Relaxed crystal structures

Zr5NiAl2 (I4/mcm), relaxed in r2SCAN+rVV10:
{"group": "I4/mcm", "cell": {"a": 11.016, "c": 5.203}, "sites": [["Zr", "4b", 0, 0.5, 0.25], ["Zr", "16k", 0.0763, 0.2092, 0], ["Ni", "4a", 0, 0, 0.25], ["Al", "8h", 0.1635, 0.6635, 0]]}

Zr2SnSb3 (Pmc21), relaxed in r2SCAN+rVV10:
{"group": "Pmc2_1", "cell": {"a": 3.975, "b": 9.798, "c": 7.34}, "sites": [["Zr", "2a", 0, 0.9091, 0.26], ["Zr", "2b", 0.5, 0.5832, 0.7361], ["Sn", "2a", 0, 0.7972, 0.861], ["Sb", "2b", 0.5, 0.7059, 0.1211], ["Sb", "2a", 0, 0.3982, 0.9268], ["Sb", "2b", 0.5, 0.1, 0.075]]}

Zr2SiSb3 (P21/m), relaxed in PBEsol:
{"group": "P2_1/m", "cell": {"a": 7.107, "b": 3.844, "c": 9.541, "beta": 89.21}, "sites": [["Zr", "2e", 0.2496, 0.25, 0.1558], ["Zr", "2e", 0.7591, 0.25, 0.3265], ["Si", "2e", 0.8934, 0.25, 0.0364], ["Sb", "2e", 0.3638, 0.25, 0.4522], ["Sb", "2e", 0.9351, 0.25, 0.6545], ["Sb", "2e", 0.4138, 0.25, 0.867]]}

CsZr3RuSb3 (P63/m), relaxed in r2SCAN+rVV10:
{"group": "P6_3/m", "cell": {"a": 10.58, "c": 5.279}, "sites": [["Cs", "2d", "2/3", "1/3", 0.25], ["Zr", "6h", 0.7997, 0.0295, 0.25], ["Ru", "2b", 0, 0, 0], ["Sb", "6h", 0.3041, 0.9485, 0.25]]}
